Relaxed structures: I41/a CaWO4(101) on P63/mmc BN(0001)

2 cells of CaWO4(101) on 12 of BN(0001), with [11-1] along [5-4-10]; the film is strained by +4.6% and −4.0% in the plane and +0.4% along its normal. The learned potential PET-MAD placed the film on the substrate, for up to three pairs of terminations. DFT then relaxed up to 6 Å on each side of the interface, with the rest of the substrate held and the rest of the film rigid, and the same atoms of each slab alone.

The interface (72 B, 16 Ca, 72 N, 64 O and 16 W atoms), relaxed in r2SCAN+rVV10:
240
Lattice="-1.2511 6.5011 0 -10.0092 0 0 0 0 50.4" pbc="T T F"
N -8.742 0.723 6.574
N -6.239 0.723 6.574
N -3.737 0.723 6.574
N -1.235 0.723 6.574
B -9.992 1.445 6.574
B -7.49 1.445 6.574
B -4.988 1.445 6.574
B -2.486 1.445 6.574
N -9.993 2.89 6.574
N -7.49 2.89 6.574
N -4.988 2.89 6.574
N -2.486 2.89 6.574
B -8.741 3.612 6.574
B -6.239 3.612 6.574
B -3.737 3.612 6.574
B -1.234 3.612 6.574
N -8.742 5.057 6.574
N -6.239 5.057 6.574
N -3.737 5.057 6.574
N -1.235 5.057 6.574
B -9.992 5.779 6.574
B -7.49 5.779 6.574
B -4.988 5.779 6.574
B -2.486 5.779 6.574
B -8.768 0.713 9.897
B -6.265 0.713 9.897
B -3.763 0.713 9.897
B -1.261 0.713 9.897
N -10.019 1.436 9.897
N -7.517 1.436 9.897
N -5.014 1.436 9.897
N -2.512 1.436 9.897
B -10.019 2.88 9.897
B -7.516 2.88 9.897
B -5.014 2.88 9.897
B -2.512 2.88 9.897
N -8.768 3.603 9.897
N -6.266 3.603 9.897
N -3.763 3.603 9.897
N -1.261 3.603 9.897
B -8.768 5.047 9.897
B -6.265 5.047 9.897
B -3.763 5.047 9.897
B -1.261 5.047 9.897
N -10.019 5.77 9.897
N -7.517 5.77 9.897
N -5.014 5.77 9.897
N -2.512 5.77 9.897
N -8.758 0.722 13.266
N -6.256 0.722 13.266
N -3.753 0.722 13.266
N -1.251 0.722 13.266
B -10.009 1.445 13.266
B -7.507 1.445 13.266
B -5.005 1.445 13.266
B -2.502 1.445 13.266
N -10.009 2.889 13.266
N -7.507 2.889 13.266
N -5.005 2.889 13.266
N -2.502 2.889 13.266
B -8.758 3.612 13.266
B -6.256 3.612 13.266
B -3.753 3.612 13.266
B -1.251 3.612 13.266
N -8.758 5.056 13.266
N -6.256 5.056 13.266
N -3.753 5.056 13.266
N -1.251 5.056 13.266
B -10.009 5.779 13.266
B -7.507 5.779 13.266
B -5.005 5.779 13.266
B -2.502 5.779 13.266
B -8.758 0.722 16.502
B -6.256 0.722 16.502
B -3.753 0.722 16.502
B -1.251 0.722 16.502
N -10.009 1.445 16.502
N -7.507 1.445 16.502
N -5.005 1.445 16.502
N -2.502 1.445 16.502
B -10.009 2.889 16.502
B -7.507 2.889 16.502
B -5.005 2.889 16.502
B -2.502 2.889 16.502
N -8.758 3.612 16.502
N -6.256 3.612 16.502
N -3.753 3.612 16.502
N -1.251 3.612 16.502
B -8.758 5.056 16.502
B -6.256 5.056 16.502
B -3.753 5.056 16.502
B -1.251 5.056 16.502
N -10.009 5.779 16.502
N -7.507 5.779 16.502
N -5.005 5.779 16.502
N -2.502 5.779 16.502
N -8.771 0.754 19.836
N -6.269 0.755 19.843
N -3.767 0.755 19.838
N -1.265 0.754 19.832
B -10.023 1.476 19.835
B -7.52 1.477 19.838
B -5.018 1.477 19.837
B -2.515 1.477 19.835
N -10.023 2.921 19.831
N -7.52 2.921 19.836
N -5.018 2.921 19.84
N -2.515 2.922 19.835
B -8.772 3.643 19.836
B -6.269 3.644 19.838
B -3.767 3.644 19.838
B -1.264 3.644 19.834
N -8.771 5.088 19.837
N -6.269 5.088 19.837
N -3.767 5.089 19.835
N -1.264 5.089 19.839
B -10.021 5.811 19.836
B -7.52 5.811 19.839
B -5.018 5.811 19.838
B -2.516 5.811 19.835
N -10.064 1.515 23.095
B -10.058 2.954 23.124
B -7.562 2.961 23.141
B -2.558 2.956 23.145
N -8.811 3.68 23.1
N -6.31 3.679 23.125
N -3.805 3.678 23.102
B -3.812 5.123 23.144
B -1.309 5.126 23.133
N -5.059 5.848 23.145
B -8.818 0.797 23.194
B -6.317 0.786 23.216
B -3.796 0.784 23.212
B -1.302 0.797 23.153
N -7.56 1.514 23.189
N -2.555 1.514 23.158
B -5.058 2.969 23.168
N -1.304 3.683 23.161
B -8.806 5.12 23.156
B -6.307 5.123 23.163
N -10.064 5.843 23.202
N -7.559 5.848 23.175
N -2.557 5.847 23.17
N -5.057 1.516 23.308
O -9.277 0.871 25.823
O -4.915 4.113 25.823
Ca -10.741 5.074 26.142
O -3.37 0.417 26.216
Ca -5.116 1.804 26.163
O -9.001 3.682 26.235
O -1.513 2.747 26.717
O -7.153 6.005 26.722
W -8.821 2.103 27.016
W -4.44 5.344 27.007
O -7.049 1.997 27.308
O -2.666 5.238 27.292
O -4.065 2.788 27.976
O -9.704 6.038 27.976
W -2.301 2.585 28.289
W -7.941 5.837 28.294
O -9.677 1.958 28.603
O -5.293 5.208 28.598
O -2.213 0.934 28.973
O -7.844 4.186 28.978
O -5.975 0.557 29.415
O -1.593 3.807 29.415
Ca -5.936 2.971 29.485
Ca -1.559 6.218 29.485
Ca -3.896 0.115 30.593
Ca -9.526 3.365 30.597
O -3.834 2.546 30.659
O -9.463 5.797 30.657
O -7.629 2.114 31.092
O -3.25 5.364 31.092
O -0.222 1.056 31.432
O -5.852 4.307 31.432
W -7.483 0.479 31.799
W -3.104 3.73 31.799
O -5.744 0.253 32.141
O -1.365 3.504 32.141
O -2.782 1.152 32.673
O -8.412 4.402 32.673
W -1.043 0.92 33.017
W -6.673 4.171 33.017
O -8.302 0.345 33.386
O -3.923 3.595 33.386
O -6.524 2.538 33.726
O -2.145 5.789 33.726
Ca -4.657 1.258 34.198
O -10.356 2.101 34.186
Ca -10.287 4.508 34.198
O -5.977 5.352 34.186
O -2.579 0.823 35.383
Ca -8.28 1.666 35.374
O -8.209 4.073 35.383
Ca -3.901 4.916 35.374
O -6.411 0.387 35.848
O -2.032 3.638 35.848
O -4.634 2.581 36.187
O -10.264 5.831 36.187
W -1.886 2.003 36.554
W -7.516 5.254 36.554
O -10.156 1.778 36.896
O -5.777 5.028 36.896
O -7.194 2.676 37.429
O -2.814 5.926 37.429
W -5.455 2.444 37.772
W -11.085 5.695 37.772
O -2.704 1.869 38.141
O -8.335 5.12 38.141
O -5.306 0.812 38.481
O -0.927 4.062 38.481
O -9.102 0.379 38.902
O -4.723 3.629 38.902
Ca -9.046 2.817 38.99
Ca -4.667 6.067 38.99
Ca -2.628 3.199 40.093
Ca -8.258 6.449 40.093
O -6.988 2.36 40.175
O -2.608 5.61 40.175
O -0.724 1.983 40.584
O -6.354 5.234 40.584
O -3.254 0.976 41.019
O -8.884 4.227 41.019
W -0.65 0.342 41.286
W -6.28 3.592 41.286
O -8.894 0.142 41.586
O -4.515 3.393 41.586
O -5.887 0.915 42.284
O -1.508 4.166 42.284
W -4.119 0.84 42.612
W -9.749 4.091 42.612
O -1.409 0.166 42.87
O -7.039 3.417 42.87
Ca -7.841 1.107 43.373
O -9.564 2.514 43.391
Ca -3.462 4.358 43.373
O -5.185 5.764 43.391
O -3.693 2.087 43.802
O -9.324 5.337 43.802

The strained slab of I41/a CaWO4(101) alone (16 Ca, 64 O and 16 W atoms), relaxed in r2SCAN+rVV10:
96
Lattice="-1.2511 6.5011 0 -10.0092 0 0 0 0 32" pbc="T T F"
O -9.278 0.848 6.99
O -4.899 4.097 6.99
O -3.399 0.41 7.418
Ca -5.12 1.819 7.398
O -9.029 3.663 7.419
Ca -10.75 5.071 7.397
O -1.543 2.752 7.933
O -7.175 6.003 7.934
W -8.841 2.082 8.189
W -4.462 5.331 8.189
O -7.07 1.997 8.504
O -2.69 5.247 8.503
O -4.084 2.793 9.193
O -9.715 6.044 9.194
W -2.318 2.591 9.509
W -7.95 5.842 9.509
O -9.697 1.951 9.782
O -5.318 5.201 9.781
O -2.229 0.942 10.195
O -7.86 4.193 10.195
O -5.981 0.568 10.624
O -1.602 3.818 10.624
Ca -5.955 2.978 10.699
Ca -1.576 6.229 10.699
Ca -3.912 0.118 11.799
Ca -9.542 3.368 11.799
O -3.848 2.554 11.87
O -9.478 5.805 11.87
O -7.647 2.12 12.306
O -3.268 5.37 12.306
O -0.239 1.063 12.646
O -5.87 4.314 12.646
W -7.501 0.485 13.013
W -3.122 3.736 13.013
O -5.762 0.26 13.355
O -1.383 3.51 13.355
O -2.799 1.158 13.887
O -8.429 4.409 13.887
W -1.06 0.927 14.231
W -6.69 4.177 14.231
O -8.319 0.351 14.6
O -3.94 3.602 14.6
O -6.542 2.544 14.94
O -2.163 5.795 14.94
Ca -4.674 1.264 15.412
O -10.373 2.107 15.4
Ca -10.304 4.515 15.412
O -5.994 5.358 15.4
O -2.596 0.829 16.598
Ca -8.297 1.672 16.589
O -8.226 4.08 16.598
Ca -3.918 4.923 16.589
O -6.428 0.394 17.062
O -2.05 3.644 17.062
O -4.651 2.587 17.401
O -10.282 5.838 17.401
W -1.903 2.01 17.768
W -7.534 5.26 17.768
O -10.173 1.784 18.11
O -5.794 5.035 18.11
O -7.211 2.682 18.643
O -2.832 5.933 18.643
W -5.472 2.451 18.986
W -11.102 5.701 18.986
O -2.722 1.875 19.355
O -8.352 5.126 19.355
O -5.323 0.818 19.696
O -0.944 4.069 19.696
O -9.119 0.385 20.116
O -4.74 3.636 20.116
Ca -9.063 2.823 20.204
Ca -4.684 6.073 20.204
Ca -2.646 3.205 21.307
Ca -8.276 6.456 21.307
O -7.005 2.366 21.39
O -2.626 5.617 21.39
O -0.741 1.99 21.798
O -6.371 5.24 21.798
O -3.272 0.982 22.233
O -8.902 4.233 22.233
W -0.667 0.348 22.5
W -6.298 3.599 22.5
O -8.911 0.148 22.801
O -4.532 3.399 22.801
O -5.905 0.921 23.498
O -1.526 4.172 23.498
W -4.136 0.847 23.826
W -9.766 4.097 23.826
O -1.426 0.173 24.085
O -7.056 3.423 24.085
Ca -7.858 1.113 24.587
O -9.581 2.52 24.605
Ca -3.479 4.364 24.587
O -5.202 5.771 24.605
O -3.711 2.093 25.016
O -9.341 5.344 25.016
